Relaxed structures from a DFT study of SiI2 adsorbed on Co/Si-terminated CoSi2(110)

They can include metastable forms and reference structures, such as a clean host or a free molecule. Learned potentials proposed many of the starting structures, and made any amorphous part.

A slab (Co30I2Si61), relaxed in rev-vdW-DF2 with the first 54 atoms held:
93
Lattice="11.3475 0 0 -3.7825 10.6985 0 0 0 25" pbc="T T F"
Co 0 0 6
Si 6.935 0.446 6
Si 9.456 1.337 6
Co 5.043 1.783 6
Si 0.63 2.229 6
Si 3.152 3.12 6
Co -1.261 3.566 6
Si 5.674 4.012 6
Si 8.195 4.904 6
Co 3.783 5.349 6
Si -0.63 5.795 6
Si 1.891 6.687 6
Co -2.522 7.132 6
Si 4.413 7.578 6
Si 6.935 8.47 6
Co 2.522 8.915 6
Si -1.891 9.361 6
Si 0.63 10.253 6
Si 1.261 0.446 7.891
Co 8.195 0.892 7.891
Si 3.783 1.337 7.891
Si 6.304 2.229 7.891
Co 1.891 2.675 7.891
Si 8.826 3.12 7.891
Si 0 4.012 7.891
Co 6.935 4.458 7.891
Si 2.522 4.904 7.891
Si 5.043 5.795 7.891
Co 0.63 6.241 7.891
Si 7.565 6.687 7.891
Si -1.261 7.578 7.891
Co 5.674 8.024 7.891
Si 1.261 8.47 7.891
Si 3.782 9.361 7.891
Co -0.63 9.807 7.891
Si 6.304 10.253 7.891
Co 0 0 9.783
Si 6.935 0.446 9.783
Si 9.456 1.337 9.783
Co 5.043 1.783 9.783
Si 0.63 2.229 9.783
Si 3.152 3.12 9.783
Co -1.261 3.566 9.783
Si 5.674 4.012 9.783
Si 8.195 4.904 9.783
Co 3.783 5.349 9.783
Si -0.63 5.795 9.783
Si 1.891 6.687 9.783
Co -2.522 7.132 9.783
Si 4.413 7.578 9.783
Si 6.935 8.47 9.783
Co 2.522 8.915 9.783
Si -1.891 9.361 9.783
Si 0.63 10.253 9.783
Co 8.212 0.885 11.64
Co 6.908 4.429 11.637
Co 5.706 8.048 11.626
Si 1.246 0.461 11.695
Si 3.792 1.353 11.702
Si 6.297 2.206 11.705
Co 1.906 2.687 11.673
Si 8.829 3.116 11.692
Si -0.027 4.021 11.671
Si 2.535 4.931 11.667
Si 5.051 5.813 11.675
Co 0.629 6.238 11.652
Si 7.557 6.66 11.681
Si -1.268 7.53 11.664
Si 1.287 8.451 11.673
Si 3.791 9.352 11.686
Co -0.643 9.805 11.728
Si 6.347 10.274 11.75
Si -1.985 9.231 13.42
Si 0.575 2.306 13.458
Si 8.121 4.853 13.546
Co 3.812 5.38 13.527
Si -0.649 5.786 13.511
Si 1.913 6.683 13.513
Co 8.794 7.077 13.549
Si 4.486 7.584 13.55
Si 0.741 10.196 13.488
Si 6.995 0.431 13.566
Si 9.407 1.323 13.577
Co 5.05 1.683 13.622
Si 3.036 3.24 13.617
Co 10.056 3.568 13.573
Si 5.662 3.958 13.573
Si 6.895 8.451 13.591
Co 2.562 8.885 13.561
Co 0.047 0.054 13.653
Si 3.647 1.754 15.329
I 1.517 0.151 15.909
I 4.079 2.62 17.608

A slab (Co30I2Si61), relaxed in rev-vdW-DF2 with the first 54 atoms held:
93
Lattice="11.3475 0 0 -3.7825 10.6985 0 0 0 25" pbc="T T F"
Co 0 0 6
Si 6.935 0.446 6
Si 9.456 1.337 6
Co 5.043 1.783 6
Si 0.63 2.229 6
Si 3.152 3.12 6
Co -1.261 3.566 6
Si 5.674 4.012 6
Si 8.195 4.904 6
Co 3.783 5.349 6
Si -0.63 5.795 6
Si 1.891 6.687 6
Co -2.522 7.132 6
Si 4.413 7.578 6
Si 6.935 8.47 6
Co 2.522 8.915 6
Si -1.891 9.361 6
Si 0.63 10.253 6
Si 1.261 0.446 7.891
Co 8.195 0.892 7.891
Si 3.783 1.337 7.891
Si 6.304 2.229 7.891
Co 1.891 2.675 7.891
Si 8.826 3.12 7.891
Si 0 4.012 7.891
Co 6.935 4.458 7.891
Si 2.522 4.904 7.891
Si 5.043 5.795 7.891
Co 0.63 6.241 7.891
Si 7.565 6.687 7.891
Si -1.261 7.578 7.891
Co 5.674 8.024 7.891
Si 1.261 8.47 7.891
Si 3.782 9.361 7.891
Co -0.63 9.807 7.891
Si 6.304 10.253 7.891
Co 0 0 9.783
Si 6.935 0.446 9.783
Si 9.456 1.337 9.783
Co 5.043 1.783 9.783
Si 0.63 2.229 9.783
Si 3.152 3.12 9.783
Co -1.261 3.566 9.783
Si 5.674 4.012 9.783
Si 8.195 4.904 9.783
Co 3.783 5.349 9.783
Si -0.63 5.795 9.783
Si 1.891 6.687 9.783
Co -2.522 7.132 9.783
Si 4.413 7.578 9.783
Si 6.935 8.47 9.783
Co 2.522 8.915 9.783
Si -1.891 9.361 9.783
Si 0.63 10.253 9.783
Co 8.201 0.899 11.618
Co 6.92 4.468 11.604
Co 5.672 8.011 11.628
Si 1.253 0.448 11.675
Si 3.785 1.346 11.672
Si 6.3 2.24 11.694
Co 1.869 2.693 11.665
Si 8.825 3.141 11.724
Si 2.561 4.918 11.726
Co 0.628 6.22 11.661
Si 7.581 6.685 11.7
Si -1.265 7.574 11.676
Si 1.272 8.468 11.672
Si 3.783 9.364 11.684
Co -0.628 9.808 11.674
Si 6.314 10.249 11.685
Si -0.066 3.996 11.755
Si 5.012 5.779 11.755
Si 6.958 0.455 13.54
Si 9.413 1.303 13.53
Si 3.176 3.113 13.485
Si 1.898 6.709 13.489
Si 6.941 8.47 13.531
Si -1.943 9.342 13.509
Si 0.698 10.281 13.49
Co -0.003 0.023 13.559
Co 5.048 1.813 13.554
Si 0.685 2.236 13.611
Si 5.765 4.045 13.597
Si 8.093 4.902 13.575
Si -0.573 5.839 13.613
Co -2.499 7.11 13.566
Si 4.478 7.612 13.555
Co 2.543 8.903 13.558
Co 9.984 3.548 13.681
Co 3.784 5.356 13.703
Si 0.661 4.242 15.055
I 3.32 5.165 16.251
I 9.918 3.508 16.392

A slab (Co30I2Si61), relaxed in rev-vdW-DF2 with the first 54 atoms held:
93
Lattice="11.3475 0 0 -3.7825 10.6985 0 0 0 25" pbc="T T F"
Co 0 0 6
Si 6.935 0.446 6
Si 9.456 1.337 6
Co 5.043 1.783 6
Si 0.63 2.229 6
Si 3.152 3.12 6
Co -1.261 3.566 6
Si 5.674 4.012 6
Si 8.195 4.904 6
Co 3.783 5.349 6
Si -0.63 5.795 6
Si 1.891 6.687 6
Co -2.522 7.132 6
Si 4.413 7.578 6
Si 6.935 8.47 6
Co 2.522 8.915 6
Si -1.891 9.361 6
Si 0.63 10.253 6
Si 1.261 0.446 7.891
Co 8.195 0.892 7.891
Si 3.783 1.337 7.891
Si 6.304 2.229 7.891
Co 1.891 2.675 7.891
Si 8.826 3.12 7.891
Si 0 4.012 7.891
Co 6.935 4.458 7.891
Si 2.522 4.904 7.891
Si 5.043 5.795 7.891
Co 0.63 6.241 7.891
Si 7.565 6.687 7.891
Si -1.261 7.578 7.891
Co 5.674 8.024 7.891
Si 1.261 8.47 7.891
Si 3.782 9.361 7.891
Co -0.63 9.807 7.891
Si 6.304 10.253 7.891
Co 0 0 9.783
Si 6.935 0.446 9.783
Si 9.456 1.337 9.783
Co 5.043 1.783 9.783
Si 0.63 2.229 9.783
Si 3.152 3.12 9.783
Co -1.261 3.566 9.783
Si 5.674 4.012 9.783
Si 8.195 4.904 9.783
Co 3.783 5.349 9.783
Si -0.63 5.795 9.783
Si 1.891 6.687 9.783
Co -2.522 7.132 9.783
Si 4.413 7.578 9.783
Si 6.935 8.47 9.783
Co 2.522 8.915 9.783
Si -1.891 9.361 9.783
Si 0.63 10.253 9.783
Co 8.195 0.903 11.615
Co 6.935 4.464 11.627
Co 5.675 8.023 11.61
Si 1.245 0.451 11.682
Si 3.793 1.348 11.695
Si 6.299 2.23 11.691
Co 1.889 2.677 11.653
Si 8.862 3.112 11.714
Si -0.022 3.995 11.715
Si 2.537 4.904 11.701
Si 5.034 5.801 11.702
Co 0.629 6.24 11.681
Si 7.578 6.698 11.71
Si -1.276 7.586 11.675
Si 1.286 8.473 11.698
Si 3.788 9.37 11.697
Co -0.627 9.805 11.697
Si 6.306 10.257 11.683
Co 11.327 0.007 13.547
Si 0.62 2.214 13.53
Si 3.164 3.123 13.536
Si 5.698 4.024 13.546
Si 8.091 4.802 13.518
Si -0.695 5.824 13.458
Si 1.953 6.715 13.512
Si -1.968 9.348 13.506
Si 0.712 10.278 13.494
Si 7.01 0.482 13.579
Si 9.405 1.31 13.562
Co 5.061 1.798 13.57
Co 3.794 5.352 13.578
Co 8.81 7.151 13.642
Si 4.492 7.601 13.572
Si 6.87 8.474 13.568
Co 2.556 8.926 13.569
Co -1.257 3.593 13.664
Si 8.326 6.105 15.519
I 9.884 4.066 16.275
I 6.693 6.404 17.352

A slab (Co30I2Si61), relaxed in rev-vdW-DF2 with the first 54 atoms held:
93
Lattice="11.3475 0 0 -3.7825 10.6985 0 0 0 25" pbc="T T F"
Co 0 0 6
Si 6.935 0.446 6
Si 9.456 1.337 6
Co 5.043 1.783 6
Si 0.63 2.229 6
Si 3.152 3.12 6
Co -1.261 3.566 6
Si 5.674 4.012 6
Si 8.195 4.904 6
Co 3.783 5.349 6
Si -0.63 5.795 6
Si 1.891 6.687 6
Co -2.522 7.132 6
Si 4.413 7.578 6
Si 6.935 8.47 6
Co 2.522 8.915 6
Si -1.891 9.361 6
Si 0.63 10.253 6
Si 1.261 0.446 7.891
Co 8.195 0.892 7.891
Si 3.783 1.337 7.891
Si 6.304 2.229 7.891
Co 1.891 2.675 7.891
Si 8.826 3.12 7.891
Si 0 4.012 7.891
Co 6.935 4.458 7.891
Si 2.522 4.904 7.891
Si 5.043 5.795 7.891
Co 0.63 6.241 7.891
Si 7.565 6.687 7.891
Si -1.261 7.578 7.891
Co 5.674 8.024 7.891
Si 1.261 8.47 7.891
Si 3.782 9.361 7.891
Co -0.63 9.807 7.891
Si 6.304 10.253 7.891
Co 0 0 9.783
Si 6.935 0.446 9.783
Si 9.456 1.337 9.783
Co 5.043 1.783 9.783
Si 0.63 2.229 9.783
Si 3.152 3.12 9.783
Co -1.261 3.566 9.783
Si 5.674 4.012 9.783
Si 8.195 4.904 9.783
Co 3.783 5.349 9.783
Si -0.63 5.795 9.783
Si 1.891 6.687 9.783
Co -2.522 7.132 9.783
Si 4.413 7.578 9.783
Si 6.935 8.47 9.783
Co 2.522 8.915 9.783
Si -1.891 9.361 9.783
Si 0.63 10.253 9.783
Co 1.885 2.666 11.618
Co 0.632 6.254 11.628
Co -0.617 9.796 11.604
Si 1.261 0.425 11.725
Co 8.218 0.874 11.666
Si 3.787 1.326 11.693
Si 6.301 2.22 11.671
Si 8.834 3.119 11.675
Si -0.009 4.016 11.684
Co 6.932 4.457 11.675
Si 2.521 4.901 11.684
Si 5.031 5.796 11.672
Si 7.569 6.691 11.676
Si -1.277 7.58 11.699
Co 5.677 8.045 11.661
Si 3.742 9.347 11.725
Si 1.292 8.485 11.755
Si 6.37 10.268 11.755
Si 6.909 0.453 13.484
Si 0.674 2.263 13.531
Si 3.128 3.111 13.539
Si 5.606 3.983 13.489
Si 8.247 4.923 13.509
Si -0.635 5.796 13.533
Si 4.404 7.555 13.487
Si 9.404 1.333 13.609
Co 5.038 1.754 13.553
Co 10.09 3.545 13.559
Co 3.761 5.361 13.558
Si 1.824 6.652 13.556
Co 8.804 7.154 13.566
Si 6.879 8.425 13.61
Si -1.788 9.364 13.576
Si 0.54 10.22 13.597
Co 0.102 0.019 13.682
Co 2.52 8.909 13.704
Si 5.641 10.021 15.047
I 2.993 9.1 16.252
I 0.158 0.055 16.395
